Relaxed surfaces of Ga3K4MnO12H4 (P-4)

Miller indices refer to the conventional cell with roughly a = 5.7 Å, c = 10.2 Å. A slab's termination, or an adsorbate's site, needn't be the most stable one. Unless it was free, the lattice is the bulk crystal's, which may come from another functional.

A (001) slab (3 Ga, 4 H, 4 K, 1 Mn and 12 O atoms), relaxed in r2SCAN with the first 10 atoms held:
24
Lattice="5.71 0 0 0 5.71 0 0 0 24.8714" pbc="T T F"
Ga 0 0 11.01
K 2.855 2.855 11.01
O 0.752 1.466 11.86
O 4.958 4.244 11.86
Ga 0 2.855 12.79
K 2.855 0 12.909
O 4.309 2.164 13.808
O 1.401 3.546 13.808
H 4.682 1.389 14.24
H 1.028 4.321 14.24
H 2.777 1.74 7.637
H 2.933 3.97 7.637
O 2.115 1.401 8.245
O 3.595 4.309 8.245
K 0 2.855 9.051
Ga 2.855 0 9.23
O 4.251 0.744 10.149
O 1.459 4.966 10.149
O 1.216 0.486 15.317
O 4.494 5.224 15.317
K 2.855 2.855 15.952
Mn 0 0 16.254
O 5.216 1.21 17.152
O 0.494 4.5 17.152
